Relaxed surfaces of RbGeIO6 (P312)

Miller indices refer to the conventional cell with roughly a = 5.1 Å, c = 6.5 Å. A slab's termination, or an adsorbate's site, needn't be the most stable one. Unless it was free, the lattice is the bulk crystal's, which may come from another functional.

A (0001) slab (4 Ge, 4 I, 24 O and 4 Rb atoms), relaxed in r2SCAN+rVV10:
36
Lattice="5.0215 0 0 0 8.6975 0 0 0 28.5937" pbc="T T F"
Rb 5.017 8.692 8.226
O 3.074 0.007 10.035
O 3.464 2.665 10.034
O 3.485 6.025 10.033
O 0.96 1.646 10.064
O 0.614 4.358 10.058
O 0.953 7.046 10.063
I 2.515 1.462 11.129
Ge 5.017 2.914 11.107
I 5.016 5.786 11.109
Ge 2.515 7.233 11.131
O 1.932 0.01 12.19
O 4.063 1.657 12.189
O 1.556 2.688 12.189
O 4.412 4.354 12.187
O 1.537 6.005 12.189
O 4.072 7.029 12.189
Rb 0.005 0.003 14.295
Rb 2.505 4.351 14.299
O 3.12 0.006 16.407
O 0.974 1.656 16.404
O 3.46 2.68 16.404
O 0.578 4.359 16.404
O 3.469 6.006 16.405
O 0.955 7.037 16.404
I 2.516 1.437 17.485
Ge 5.018 2.884 17.463
I 5.017 5.811 17.464
Ge 2.515 7.263 17.487
O 1.897 0.009 18.535
O 1.557 2.697 18.531
O 1.551 5.995 18.53
O 4.048 1.676 18.561
O 4.458 4.356 18.558
O 4.068 7.014 18.559
Rb 2.515 4.344 20.368

A (0001) slab (6 Ge, 6 I, 36 O and 6 Rb atoms), relaxed in r2SCAN+rVV10 with the first 20 atoms held:
54
Lattice="5.0215 0 0 0 8.6975 0 0 0 34.9405" pbc="T T F"
Rb 0 0 14.297
Rb 2.511 4.349 14.297
O 3.104 0.008 16.401
O 0.966 1.657 16.401
O 3.463 2.684 16.401
O 0.593 4.357 16.401
O 3.476 6.005 16.401
O 0.952 7.033 16.401
I 2.511 1.45 17.47
Ge 0 2.899 17.47
I 0 5.798 17.47
Ge 2.511 7.248 17.47
O 1.918 0.008 18.54
O 4.056 1.657 18.54
O 1.559 2.684 18.54
O 4.428 4.357 18.54
O 1.545 6.005 18.54
O 4.07 7.033 18.54
Rb 0 0 20.644
Rb 2.511 4.349 20.644
Rb 5.017 8.692 8.226
O 3.074 0.007 10.035
O 3.464 2.665 10.034
O 3.485 6.025 10.033
O 0.96 1.646 10.064
O 0.614 4.358 10.058
O 0.953 7.046 10.063
I 2.515 1.462 11.129
Ge 5.017 2.914 11.107
I 5.016 5.786 11.109
Ge 2.515 7.233 11.131
O 1.932 0.01 12.19
O 4.063 1.657 12.189
O 1.556 2.688 12.189
O 4.412 4.354 12.187
O 1.537 6.005 12.189
O 4.072 7.029 12.189
O 3.12 0.006 22.753
O 0.974 1.656 22.751
O 3.46 2.68 22.751
O 0.578 4.359 22.751
O 3.469 6.006 22.752
O 0.955 7.037 22.751
I 2.516 1.437 23.832
Ge 5.018 2.884 23.81
I 5.017 5.811 23.811
Ge 2.515 7.263 23.833
O 1.897 0.009 24.882
O 4.048 1.676 24.908
O 1.557 2.697 24.878
O 4.458 4.356 24.905
O 1.551 5.995 24.876
O 4.068 7.014 24.906
Rb 2.515 4.344 26.715
